Relaxed structures from a DFT study of an adatom of Al on free-standing monolayer 1T-HfS2

They can include metastable forms and reference structures, such as a clean host or a free molecule. Learned potentials proposed many of the starting structures, and made any amorphous part.

A slab (AlHf36S72, charge -2, net moment 1 μB), relaxed in r2SCAN+rVV10:
109
Lattice="21.7999 0 0 -10.8999 18.8793 0 0 0 19" pbc="T T F"
S 1.878 1.083 7.219
S 19.93 1.081 7.215
S 10.902 16.711 7.226
S 5.478 1.065 7.344
S 16.33 1.064 7.341
S 0.005 4.2 7.329
S 3.663 4.21 7.346
S 18.144 4.208 7.341
S 12.718 13.604 7.349
S -7.261 16.779 7.337
S 7.267 16.776 7.336
S 9.092 1.057 7.387
S 12.718 1.056 7.387
S 7.28 4.203 7.392
S 10.904 4.2 7.404
S 14.528 4.2 7.39
S -1.819 7.342 7.37
S 1.828 7.343 7.372
S 5.463 7.343 7.394
S 9.089 7.341 7.409
S 12.716 7.339 7.405
S 16.345 7.341 7.388
S -3.634 10.484 7.387
S 0.004 10.488 7.385
S 3.643 10.486 7.391
S 7.275 10.481 7.398
S 10.902 10.476 7.396
S 14.532 10.479 7.392
S -5.45 13.628 7.373
S -1.814 13.633 7.383
S 1.822 13.634 7.386
S 5.457 13.628 7.378
S 9.087 13.605 7.351
S -3.627 16.786 7.37
S 0.006 16.785 7.384
S 3.635 16.785 7.374
Hf 0.001 0.001 8.456
Hf 3.659 0.02 8.74
Hf 18.146 0.02 8.736
Hf 1.847 3.155 8.739
Hf 19.959 3.157 8.734
Hf 9.092 15.703 8.745
Hf 12.715 15.702 8.744
Hf 7.273 0.001 8.818
Hf 10.905 0.002 8.83
Hf 14.536 0.002 8.82
Hf 5.459 3.148 8.82
Hf 9.088 3.146 8.84
Hf 12.722 3.146 8.84
Hf 16.35 3.149 8.819
Hf -3.631 6.291 8.818
Hf 0.003 6.281 8.795
Hf 3.639 6.293 8.821
Hf 7.271 6.291 8.846
Hf 14.537 6.29 8.841
Hf -5.448 9.435 8.834
Hf -1.814 9.433 8.823
Hf 1.82 9.434 8.825
Hf 5.454 9.437 8.84
Hf 9.088 9.437 8.849
Hf 12.721 9.436 8.844
Hf -7.262 12.581 8.823
Hf -3.634 12.587 8.824
Hf 0.002 12.586 8.829
Hf 3.639 12.588 8.828
Hf 7.27 12.582 8.828
Hf 10.905 12.577 8.824
Hf -5.455 15.737 8.8
Hf -1.816 15.735 8.82
Hf 1.824 15.735 8.824
Hf 5.462 15.738 8.802
Hf 10.905 6.291 8.853
S 0.001 1.998 10.141
S -9.167 17.881 10.145
S 9.172 17.883 10.144
S 3.608 2.081 10.221
S 18.2 2.08 10.218
S -1.804 5.203 10.23
S 1.811 5.204 10.232
S -7.291 14.709 10.235
S 7.299 14.71 10.238
S 10.904 14.716 10.225
S -5.483 17.843 10.233
S 5.493 17.844 10.233
S 7.258 2.089 10.271
S 10.905 2.09 10.282
S 14.551 2.09 10.271
S 5.441 5.233 10.274
S 9.083 5.238 10.291
S 12.727 5.239 10.29
S 16.367 5.234 10.272
S -3.622 8.381 10.269
S 0.003 8.37 10.256
S 3.628 8.381 10.272
S 7.265 8.392 10.29
S 10.905 8.393 10.293
S 14.544 8.391 10.284
S -5.448 11.543 10.272
S -1.816 11.534 10.265
S 1.82 11.535 10.267
S 5.455 11.546 10.276
S 12.72 11.549 10.275
S 9.089 11.55 10.278
S -3.643 14.693 10.256
S 0.002 14.686 10.263
S 3.651 14.693 10.26
S -1.821 17.827 10.267
S 1.83 17.828 10.269
Al -0.002 0.002 11.785

A slab (AlHf36S72, charge -2, net moment 1 μB), relaxed in r2SCAN+rVV10:
109
Lattice="21.7999 0 0 -10.8999 18.8793 0 0 0 19" pbc="T T F"
S 19.978 1.049 7.266
S 1.843 1.064 7.295
S 16.324 1.06 7.29
S 0.026 4.212 7.303
S 18.14 4.207 7.288
S -1.816 7.345 7.342
S 7.261 16.747 7.297
S 10.897 16.748 7.288
S -7.263 16.779 7.344
S 3.628 16.777 7.342
S 5.46 1.06 7.374
S 9.083 1.056 7.377
S 12.706 1.059 7.373
S 3.646 4.202 7.36
S 7.267 4.202 7.397
S 10.899 4.199 7.39
S 14.518 4.198 7.36
S 1.833 7.343 7.377
S 5.457 7.337 7.395
S 9.081 7.339 7.413
S 12.708 7.335 7.384
S 16.333 7.342 7.366
S -3.637 10.487 7.368
S 0.005 10.486 7.371
S 3.64 10.481 7.384
S 7.272 10.48 7.392
S 10.891 10.48 7.391
S 14.524 10.481 7.37
S -5.452 13.63 7.363
S -1.816 13.633 7.378
S 1.819 13.628 7.369
S 5.454 13.615 7.372
S 9.081 13.617 7.352
S 12.709 13.616 7.366
S -3.631 16.784 7.366
S -0.002 16.783 7.371
Hf -1.816 3.171 8.658
Hf -10.879 18.864 8.654
Hf 7.245 18.863 8.659
Hf 14.534 -0.001 8.785
Hf 5.458 3.14 8.831
Hf 9.085 3.145 8.835
Hf 12.713 3.14 8.829
Hf 1.848 3.161 8.762
Hf 16.323 3.159 8.756
Hf 0.001 6.292 8.786
Hf 3.635 6.297 8.834
Hf 7.269 6.29 8.849
Hf 10.901 6.29 8.845
Hf 14.534 6.295 8.821
Hf 18.163 6.289 8.78
Hf -1.819 9.432 8.804
Hf 1.817 9.437 8.819
Hf 5.453 9.438 8.838
Hf 9.085 9.436 8.847
Hf 12.715 9.436 8.828
Hf 16.348 9.436 8.808
Hf -3.637 12.584 8.813
Hf 0 12.584 8.817
Hf 3.635 12.584 8.817
Hf 7.263 12.581 8.828
Hf 10.905 12.58 8.824
Hf 14.531 12.584 8.809
Hf -5.456 15.732 8.802
Hf -1.817 15.732 8.815
Hf 1.822 15.734 8.805
Hf 5.45 15.727 8.781
Hf 9.083 15.696 8.756
Hf 12.714 15.729 8.777
Hf -7.267 18.877 8.785
Hf -3.634 18.877 8.816
Hf 0.001 18.877 8.814
S -0.057 2.059 10.203
S 3.606 2.089 10.24
S 14.565 2.091 10.244
S 18.222 2.063 10.197
S -1.817 5.197 10.187
S 1.798 5.216 10.245
S 16.368 5.218 10.239
S -3.631 8.37 10.245
S -0.006 8.371 10.247
S -5.449 11.534 10.248
S -7.281 14.694 10.244
S -3.639 14.683 10.249
S 3.648 14.694 10.245
S 7.28 14.709 10.242
S 10.891 14.708 10.233
S -9.122 17.847 10.184
S -5.468 17.831 10.249
S 5.491 17.847 10.187
S 9.085 17.893 10.202
S 7.261 2.086 10.276
S 10.908 2.085 10.271
S 5.44 5.233 10.273
S 9.086 5.235 10.292
S 12.732 5.235 10.268
S 3.624 8.386 10.278
S 7.264 8.391 10.289
S 10.908 8.391 10.289
S 14.546 8.386 10.263
S -1.818 11.529 10.254
S 1.816 11.536 10.256
S 5.449 11.545 10.276
S 9.086 11.549 10.269
S 12.721 11.544 10.27
S 0.005 14.684 10.255
S -1.815 17.825 10.252
S 1.835 17.832 10.25
Al 19.978 1.042 11.734

A slab (AlHf36S72, charge +2, net moment 1 μB), relaxed in HSE06:
109
Lattice="21.8967 0 0 -10.9484 18.9631 0 0 0 19" pbc="T T F"
S 1.862 1.098 7.529
S 16.386 1.098 7.529
S 20.073 1.052 7.453
S 0.059 4.221 7.526
S 18.19 4.221 7.525
S 7.321 16.802 7.527
S 10.928 16.802 7.527
S 5.494 1.082 7.623
S 9.124 1.08 7.644
S 12.754 1.082 7.623
S 3.706 4.244 7.614
S 14.542 4.244 7.614
S -1.824 7.376 7.569
S 1.861 7.375 7.614
S 16.387 7.375 7.614
S -3.659 10.533 7.592
S 0.011 10.533 7.592
S 3.674 10.522 7.633
S 14.574 10.522 7.634
S 9.124 13.633 7.611
S -5.482 13.69 7.596
S -1.824 13.698 7.593
S 1.833 13.69 7.596
S 5.491 13.666 7.616
S 12.757 13.666 7.617
S -7.295 16.855 7.576
S -3.646 16.868 7.601
S -0.002 16.868 7.601
S 3.647 16.855 7.576
S 7.309 4.231 7.686
S 10.94 4.231 7.686
S 5.496 7.371 7.681
S 9.124 7.373 7.712
S 12.752 7.371 7.681
S 7.312 10.518 7.679
S 10.937 10.518 7.68
Hf -1.824 3.228 8.783
Hf -10.889 18.929 8.785
Hf 7.241 18.929 8.785
Hf 1.939 3.226 8.954
Hf 16.31 3.226 8.954
Hf -3.656 6.356 9
Hf 0.008 6.356 9
Hf -5.471 9.495 9.038
Hf -1.824 9.495 9.007
Hf 1.823 9.495 9.037
Hf -7.285 12.637 9.041
Hf -3.644 12.645 9.024
Hf -0.004 12.645 9.024
Hf 3.637 12.637 9.04
Hf 9.124 15.671 8.953
Hf -9.097 15.779 9.005
Hf -5.462 15.795 9.016
Hf -1.824 15.797 9.03
Hf 1.813 15.795 9.016
Hf 5.448 15.778 9.005
Hf -7.265 18.952 9.008
Hf -3.638 18.954 9.05
Hf 3.616 18.952 9.008
Hf 5.52 3.157 9.111
Hf 9.124 3.163 9.114
Hf 12.729 3.157 9.111
Hf 7.308 6.325 9.15
Hf 10.941 6.325 9.149
Hf 3.671 6.361 9.105
Hf 14.578 6.361 9.105
Hf 5.478 9.48 9.104
Hf 9.124 9.472 9.146
Hf 12.771 9.48 9.105
Hf 7.275 12.604 9.104
Hf 10.974 12.604 9.105
Hf -0.01 18.954 9.05
S -0.078 2.062 10.395
S 18.326 2.062 10.395
S -1.824 5.201 10.365
S -9.183 17.942 10.37
S 5.535 17.942 10.371
S 9.124 17.999 10.396
S 3.604 2.1 10.455
S 7.295 2.081 10.53
S 10.954 2.081 10.531
S 14.644 2.1 10.455
S 1.796 5.234 10.451
S 16.453 5.234 10.45
S 5.455 5.258 10.544
S 12.794 5.258 10.544
S -3.636 8.411 10.452
S -0.012 8.411 10.452
S 3.625 8.439 10.521
S 14.624 8.438 10.521
S -5.464 11.593 10.471
S -1.824 11.581 10.453
S 1.816 11.593 10.471
S 5.454 11.604 10.521
S 9.124 11.61 10.54
S 12.794 11.604 10.522
S -3.654 14.749 10.458
S 0.006 14.75 10.458
S -7.307 14.767 10.458
S 3.659 14.767 10.457
S 7.315 14.79 10.452
S 10.933 14.79 10.452
S -5.496 17.906 10.462
S -1.824 17.897 10.481
S 1.848 17.906 10.462
S 9.124 5.254 10.571
S 7.286 8.437 10.567
S 10.963 8.437 10.567
Al 20.073 1.053 11.547

A slab (AlHf36S72, charge +1), relaxed in HSE06:
109
Lattice="21.8967 0 0 -10.9484 18.9631 0 0 0 19" pbc="T T F"
S 1.848 1.08 7.23
S 16.401 1.075 7.213
S 20.076 1.052 7.174
S 0.038 4.222 7.225
S 18.219 4.22 7.21
S -1.818 7.372 7.235
S 16.407 7.372 7.246
S -3.652 10.531 7.23
S 0.014 10.53 7.244
S -5.482 13.697 7.234
S -1.82 13.698 7.229
S 1.838 13.692 7.247
S 7.309 16.822 7.225
S 10.937 16.826 7.227
S -7.303 16.862 7.242
S -3.65 16.868 7.241
S 0.004 16.865 7.241
S 3.654 16.855 7.242
S 5.479 1.075 7.271
S 9.122 1.071 7.268
S 12.767 1.069 7.257
S 3.665 4.225 7.289
S 7.297 4.226 7.305
S 10.943 4.224 7.29
S 14.583 4.221 7.26
S 1.847 7.372 7.275
S 5.481 7.373 7.312
S 9.118 7.377 7.314
S 12.76 7.372 7.283
S 3.666 10.528 7.282
S 7.302 10.531 7.308
S 10.935 10.532 7.294
S 14.582 10.53 7.254
S 5.487 13.681 7.275
S 9.12 13.681 7.282
S 12.758 13.685 7.261
Hf -1.824 3.192 8.554
Hf -10.921 18.949 8.564
Hf 7.272 18.949 8.554
Hf 1.869 3.187 8.682
Hf 5.493 3.161 8.738
Hf 9.124 3.163 8.724
Hf 12.756 3.161 8.714
Hf 16.379 3.187 8.658
Hf -3.652 6.339 8.66
Hf 0.003 6.338 8.678
Hf 3.658 6.338 8.743
Hf 10.945 6.324 8.737
Hf 14.589 6.338 8.707
Hf -5.473 9.489 8.669
Hf -1.824 9.49 8.662
Hf 1.825 9.489 8.698
Hf 5.476 9.482 8.74
Hf 9.124 9.479 8.75
Hf 12.772 9.482 8.71
Hf -7.293 12.64 8.676
Hf -3.647 12.644 8.656
Hf -0.001 12.644 8.667
Hf 3.645 12.64 8.699
Hf 7.289 12.628 8.738
Hf 10.958 12.627 8.727
Hf -9.111 15.792 8.676
Hf -5.467 15.8 8.665
Hf -1.824 15.802 8.663
Hf 1.819 15.8 8.671
Hf 5.462 15.793 8.681
Hf 9.124 15.753 8.679
Hf -7.282 18.959 8.681
Hf -3.644 18.961 8.689
Hf -0.004 18.961 8.683
Hf 3.634 18.959 8.669
Hf 7.303 6.324 8.755
S -0.055 2.079 10.09
S 3.628 2.098 10.134
S 10.955 2.095 10.142
S 14.62 2.103 10.113
S 18.295 2.081 10.077
S -1.831 5.231 10.071
S 1.803 5.254 10.135
S 12.787 5.264 10.149
S 16.439 5.255 10.108
S -3.645 8.423 10.098
S -0.013 8.424 10.114
S 14.614 8.434 10.13
S -5.466 11.591 10.101
S -1.828 11.589 10.095
S 1.814 11.596 10.123
S 12.789 11.595 10.14
S -3.649 14.747 10.095
S -7.298 14.755 10.107
S -0.001 14.751 10.101
S 3.649 14.763 10.118
S 7.303 14.775 10.133
S 10.947 14.772 10.127
S -9.156 17.927 10.081
S -5.48 17.903 10.113
S -1.822 17.901 10.113
S 1.834 17.909 10.109
S 5.506 17.934 10.075
S 9.122 17.972 10.089
S 7.302 2.092 10.152
S 5.468 5.263 10.175
S 9.13 5.26 10.173
S 3.634 8.436 10.163
S 7.296 8.434 10.182
S 10.962 8.432 10.166
S 5.463 11.601 10.162
S 9.128 11.6 10.168
Al 20.057 1.063 11.826

A slab (AlHf36S72, charge +2, net moment 1 μB), relaxed in rev-vdW-DF2:
109
Lattice="21.7761 0 0 -10.888 18.8586 0 0 0 19" pbc="T T F"
S 19.962 1.049 7.434
S 1.856 1.091 7.497
S 16.291 1.091 7.5
S 0.057 4.207 7.496
S 18.089 4.206 7.498
S -1.815 7.339 7.546
S 7.275 16.708 7.499
S 10.871 16.708 7.499
S -7.256 16.763 7.547
S 3.627 16.763 7.549
S 5.464 1.078 7.591
S 9.074 1.076 7.611
S 12.684 1.078 7.593
S 3.686 4.225 7.584
S 14.461 4.224 7.587
S 1.85 7.338 7.59
S 16.297 7.336 7.59
S -3.64 10.476 7.567
S 0.011 10.476 7.569
S 3.653 10.465 7.61
S 14.493 10.465 7.607
S -5.452 13.614 7.568
S -1.814 13.622 7.566
S 1.823 13.614 7.57
S 5.46 13.59 7.593
S 9.073 13.556 7.586
S 12.686 13.59 7.59
S -3.626 16.776 7.57
S -0.002 16.775 7.571
S 7.268 4.211 7.654
S 10.88 4.21 7.654
S 5.465 7.334 7.653
S 9.074 7.335 7.682
S 12.682 7.333 7.653
S 7.271 10.462 7.654
S 10.875 10.462 7.653
Hf -1.814 3.214 8.771
Hf -10.827 18.825 8.772
Hf 7.2 18.826 8.771
Hf 1.922 3.207 8.939
Hf 16.225 3.206 8.943
Hf 9.073 15.591 8.941
Hf -3.636 6.324 8.995
Hf 0.007 6.324 8.995
Hf -5.442 9.444 9.029
Hf -1.815 9.445 9
Hf 1.812 9.444 9.031
Hf -7.245 12.568 9.03
Hf -3.624 12.576 9.014
Hf -0.005 12.576 9.017
Hf 3.616 12.569 9.032
Hf -9.045 15.692 8.996
Hf -5.431 15.709 9.002
Hf -1.815 15.712 9.017
Hf 1.803 15.71 9.004
Hf 5.417 15.694 8.999
Hf -7.224 18.848 8.996
Hf 3.595 18.848 8.999
Hf -3.619 18.851 9.033
Hf -0.011 18.851 9.033
Hf 5.487 3.142 9.096
Hf 9.073 3.148 9.097
Hf 12.659 3.142 9.098
Hf 3.649 6.327 9.095
Hf 7.266 6.292 9.135
Hf 10.88 6.292 9.135
Hf 14.498 6.326 9.096
Hf 5.447 9.428 9.096
Hf 9.073 9.422 9.135
Hf 12.7 9.429 9.094
Hf 7.233 12.536 9.097
Hf 10.912 12.536 9.096
S -0.065 2.061 10.392
S 18.212 2.06 10.393
S -1.815 5.173 10.377
S -9.132 17.846 10.378
S 5.505 17.847 10.38
S 9.074 17.888 10.393
S 3.585 2.09 10.456
S 7.254 2.071 10.53
S 10.891 2.071 10.531
S 14.562 2.089 10.459
S 1.786 5.206 10.455
S 5.426 5.23 10.547
S 12.721 5.23 10.548
S 16.361 5.207 10.457
S -3.616 8.368 10.462
S -0.014 8.368 10.463
S 3.604 8.393 10.529
S 14.542 8.394 10.528
S -5.435 11.531 10.478
S -1.815 11.52 10.462
S 1.805 11.531 10.481
S 5.423 11.542 10.53
S 9.074 11.547 10.547
S 12.725 11.542 10.528
S -7.265 14.687 10.463
S -3.634 14.671 10.463
S 0.004 14.671 10.464
S 3.636 14.688 10.465
S 7.275 14.711 10.458
S 10.873 14.711 10.457
S -5.464 17.808 10.464
S -1.815 17.801 10.482
S 1.834 17.808 10.466
S 9.073 5.225 10.573
S 7.245 8.391 10.572
S 10.902 8.391 10.572
Al 19.963 1.048 11.566

A slab (AlHf64S128, charge +2, net moment 1 μB), relaxed in r2SCAN+rVV10:
193
Lattice="29.0665 0 0 -14.5333 25.1724 0 0 0 19" pbc="T T F"
S 1.855 1.09 7.532
S 23.579 1.09 7.529
S 27.251 1.05 7.469
S 0.054 4.209 7.532
S 25.381 4.209 7.531
S 10.916 23.023 7.53
S 14.518 23.023 7.531
S 5.473 1.074 7.629
S 19.96 1.074 7.625
S 3.688 4.228 7.617
S 21.745 4.228 7.613
S -1.816 7.351 7.587
S 1.849 7.35 7.63
S 23.585 7.35 7.627
S -3.644 10.491 7.621
S 0.011 10.49 7.622
S -5.463 13.63 7.64
S -1.816 13.632 7.625
S 1.83 13.63 7.642
S -7.278 16.773 7.64
S -3.638 16.779 7.624
S 0.005 16.779 7.624
S 3.644 16.773 7.64
S -9.087 19.919 7.62
S -5.453 19.93 7.624
S -1.817 19.934 7.624
S 1.819 19.93 7.623
S 5.454 19.918 7.62
S 9.093 19.897 7.626
S 12.717 19.866 7.613
S 16.341 19.897 7.626
S -10.893 23.072 7.586
S -7.26 23.084 7.621
S -3.632 23.09 7.64
S -0.002 23.089 7.639
S 3.627 23.084 7.619
S 7.26 23.071 7.584
S 9.093 1.071 7.667
S 12.716 1.07 7.679
S 16.339 1.071 7.664
S 7.283 4.213 7.695
S 10.905 4.213 7.717
S 14.527 4.214 7.716
S 18.15 4.214 7.691
S 5.473 7.348 7.695
S 9.094 7.349 7.736
S 12.716 7.349 7.748
S 16.339 7.349 7.735
S 19.96 7.348 7.692
S 3.657 10.487 7.668
S 7.284 10.485 7.718
S 10.905 10.485 7.748
S 14.527 10.485 7.747
S 18.149 10.485 7.716
S 21.776 10.487 7.666
S 5.468 13.625 7.68
S 9.095 13.622 7.716
S 12.716 13.623 7.734
S 16.338 13.622 7.715
S 19.965 13.625 7.679
S 7.28 16.762 7.666
S 10.906 16.759 7.691
S 14.527 16.759 7.691
S 18.153 16.763 7.665
Hf -1.816 3.221 8.797
Hf -14.47 25.137 8.797
Hf 10.837 25.137 8.795
Hf 1.93 3.213 8.959
Hf 23.503 3.213 8.956
Hf -3.643 6.335 9.018
Hf 0.01 6.335 9.019
Hf -1.817 9.463 9.039
Hf 12.717 21.896 8.957
Hf -12.686 21.997 9.017
Hf -9.063 22.015 9.038
Hf 5.43 22.015 9.036
Hf 9.053 21.997 9.016
Hf -10.859 25.161 9.019
Hf 7.226 25.161 9.016
Hf 5.504 3.147 9.113
Hf 12.717 3.148 9.149
Hf 19.929 3.148 9.109
Hf 9.105 3.151 9.135
Hf 16.329 3.151 9.132
Hf 3.661 6.34 9.114
Hf 21.773 6.341 9.11
Hf -5.455 9.464 9.067
Hf 1.821 9.463 9.069
Hf 5.464 9.457 9.136
Hf 19.969 9.457 9.133
Hf -7.267 12.595 9.099
Hf -3.633 12.6 9.064
Hf 0 12.6 9.065
Hf 3.634 12.595 9.101
Hf 7.267 12.586 9.15
Hf 18.166 12.586 9.148
Hf -9.077 15.729 9.098
Hf -5.447 15.735 9.069
Hf -1.817 15.738 9.057
Hf 1.814 15.735 9.07
Hf 5.443 15.729 9.099
Hf 9.076 15.713 9.133
Hf 16.358 15.713 9.133
Hf 10.873 18.833 9.11
Hf 14.56 18.833 9.11
Hf -10.882 18.864 9.066
Hf -7.256 18.873 9.063
Hf -3.63 18.878 9.056
Hf -0.004 18.878 9.056
Hf 3.622 18.873 9.063
Hf 7.249 18.864 9.066
Hf -5.439 22.02 9.064
Hf -1.817 22.023 9.068
Hf 1.806 22.02 9.062
Hf -7.244 25.165 9.069
Hf -3.626 25.169 9.099
Hf -0.007 25.169 9.098
Hf 3.611 25.165 9.065
Hf 7.283 6.303 9.16
Hf 10.905 6.298 9.182
Hf 14.528 6.298 9.181
Hf 18.15 6.303 9.157
Hf 9.09 9.442 9.182
Hf 12.717 9.44 9.194
Hf 16.343 9.442 9.181
Hf 10.902 12.58 9.181
Hf 14.532 12.58 9.18
Hf 12.717 15.715 9.156
S -0.067 2.06 10.409
S 25.499 2.06 10.407
S -1.817 5.178 10.388
S -12.775 24.157 10.387
S 9.141 24.158 10.385
S 12.716 24.201 10.408
S 3.588 2.093 10.464
S 7.256 2.076 10.547
S 18.178 2.076 10.543
S 21.845 2.093 10.46
S 1.789 5.208 10.464
S 23.643 5.208 10.462
S -3.621 8.37 10.481
S -0.013 8.37 10.483
S 3.608 8.393 10.547
S 21.825 8.392 10.545
S -5.435 11.534 10.516
S -1.817 11.527 10.494
S 1.802 11.534 10.518
S -7.255 14.692 10.527
S -3.629 14.685 10.502
S -0.005 14.685 10.502
S 3.621 14.692 10.529
S -9.08 17.846 10.515
S -5.448 17.835 10.501
S -1.817 17.831 10.495
S 1.815 17.836 10.501
S 5.447 17.847 10.515
S 9.07 17.852 10.544
S 16.363 17.852 10.544
S -10.913 20.999 10.48
S -7.277 20.983 10.493
S -3.636 20.973 10.501
S 0.003 20.974 10.501
S 3.644 20.984 10.491
S 7.279 21 10.479
S 10.918 21.019 10.461
S 14.515 21.019 10.461
S -9.109 24.123 10.482
S -5.461 24.113 10.517
S -1.816 24.11 10.527
S 1.829 24.114 10.514
S 5.475 24.124 10.479
S 10.896 2.079 10.567
S 14.539 2.079 10.565
S 5.429 5.233 10.555
S 9.075 5.23 10.596
S 12.717 5.23 10.607
S 16.359 5.23 10.594
S 20.004 5.232 10.552
S 7.249 8.391 10.597
S 10.895 8.388 10.625
S 14.539 8.388 10.624
S 18.184 8.391 10.594
S 5.431 11.544 10.568
S 9.071 11.546 10.608
S 12.717 11.544 10.624
S 16.363 11.545 10.606
S 20.002 11.543 10.566
S 7.253 14.699 10.567
S 10.892 14.7 10.594
S 14.542 14.7 10.593
S 18.18 14.698 10.565
S 12.717 17.855 10.552
Al 27.249 1.049 11.531

A slab (AlHf36S72, charge +1), relaxed in rev-vdW-DF2:
109
Lattice="21.7761 0 0 -10.888 18.8586 0 0 0 19" pbc="T T F"
S 19.962 1.047 7.165
S 1.85 1.071 7.224
S 16.297 1.071 7.222
S 0.038 4.208 7.224
S 18.11 4.208 7.223
S 7.261 16.722 7.223
S 10.885 16.721 7.224
S 5.458 1.065 7.298
S 9.073 1.063 7.314
S 12.688 1.065 7.295
S 3.654 4.204 7.299
S 7.263 4.201 7.338
S 10.883 4.201 7.336
S 14.493 4.204 7.297
S -1.814 7.34 7.267
S 1.837 7.336 7.296
S 5.455 7.332 7.337
S 12.69 7.332 7.335
S 16.31 7.337 7.294
S -3.636 10.476 7.289
S 0.007 10.476 7.289
S 3.642 10.468 7.311
S 7.265 10.467 7.335
S 10.88 10.467 7.335
S 14.504 10.469 7.311
S -5.449 13.615 7.29
S -1.815 13.621 7.289
S 1.818 13.615 7.288
S 5.452 13.598 7.294
S 9.073 13.592 7.297
S 12.694 13.599 7.296
S -7.253 16.76 7.269
S -3.627 16.77 7.291
S -0.004 16.77 7.29
S 3.623 16.76 7.267
S 9.073 7.334 7.353
Hf -1.814 3.175 8.562
Hf -10.861 18.843 8.561
Hf 7.231 18.843 8.56
Hf 1.855 3.166 8.691
Hf 16.292 3.165 8.69
Hf -3.632 6.302 8.71
Hf 0.003 6.302 8.712
Hf -5.444 9.434 8.745
Hf -1.815 9.436 8.726
Hf 1.815 9.435 8.746
Hf -7.253 12.569 8.746
Hf -3.627 12.573 8.738
Hf -0.002 12.573 8.737
Hf 3.624 12.57 8.745
Hf -9.06 15.705 8.712
Hf -5.438 15.712 8.729
Hf -1.815 15.713 8.739
Hf 1.808 15.711 8.727
Hf 5.431 15.706 8.711
Hf 9.074 15.667 8.689
Hf -7.244 18.853 8.714
Hf -3.625 18.855 8.749
Hf -0.006 18.856 8.748
Hf 3.612 18.852 8.71
Hf 5.461 3.142 8.777
Hf 9.073 3.145 8.784
Hf 12.685 3.142 8.775
Hf 3.637 6.301 8.777
Hf 7.261 6.288 8.804
Hf 10.884 6.288 8.802
Hf 14.51 6.3 8.773
Hf 5.445 9.428 8.782
Hf 9.073 9.426 8.803
Hf 12.701 9.428 8.781
Hf 7.248 12.558 8.774
Hf 10.898 12.557 8.775
S -0.051 2.065 10.106
S 18.197 2.065 10.104
S -1.816 5.187 10.118
S -9.118 17.836 10.119
S 5.488 17.835 10.117
S 9.073 17.869 10.105
S 3.598 2.086 10.176
S 7.253 2.083 10.222
S 10.894 2.083 10.22
S 14.549 2.086 10.173
S 1.791 5.215 10.175
S 5.431 5.231 10.231
S 9.074 5.231 10.246
S 12.716 5.231 10.229
S 16.355 5.215 10.173
S -3.621 8.366 10.178
S -0.009 8.367 10.179
S 3.614 8.384 10.22
S 7.251 8.386 10.246
S 10.895 8.386 10.245
S 14.531 8.383 10.218
S -5.44 11.526 10.194
S -1.815 11.52 10.184
S 1.81 11.527 10.193
S 5.435 11.536 10.219
S 9.073 11.54 10.229
S 12.711 11.535 10.219
S -7.268 14.682 10.18
S -3.633 14.669 10.186
S 0.004 14.67 10.185
S 3.637 14.682 10.178
S 7.266 14.699 10.173
S 10.879 14.699 10.174
S -5.461 17.81 10.182
S -1.814 17.806 10.196
S 1.832 17.81 10.179
Al 19.96 1.044 11.835
